Relaxed crystal structures

Na4(O2)3 (R3c), no spin, relaxed in r2SCAN:
{"group": "R3c", "cell": {"a": 11.216, "c": 6.457}, "sites": [["Na", "6a", 0, 0, 0], ["Na", "18b", 0.0229, 0.4575, 0.3305], ["O", "18b", 0.1069, 0.4254, 0.9781], ["O", "18b", 0.1806, 0.0879, 0.7593]]}

Na10O3Cl4 (I4/mmm), relaxed in r2SCAN:
{"group": "I4/mmm", "cell": {"a": 4.445, "c": 31.977}, "sites": [["Na", "4c", 0, 0.5, 0], ["Na", "4e", 0, 0, 0.07], ["Na", "4e", 0, 0, 0.2098], ["Na", "8g", 0, 0.5, 0.1396], ["O", "2a", 0, 0, 0], ["O", "4e", 0, 0, 0.1401], ["Cl", "4e", 0, 0, 0.2948], ["Cl", "4e", 0, 0, 0.4303]]}

Na4OCl2 (I4/mmm), relaxed in r2SCAN:
{"group": "I4/mmm", "cell": {"a": 4.404, "c": 14.17}, "sites": [["Na", "4c", 0, 0.5, 0], ["Na", "4e", 0, 0, 0.1583], ["O", "2a", 0, 0, 0], ["Cl", "4e", 0, 0, 0.3505]]}
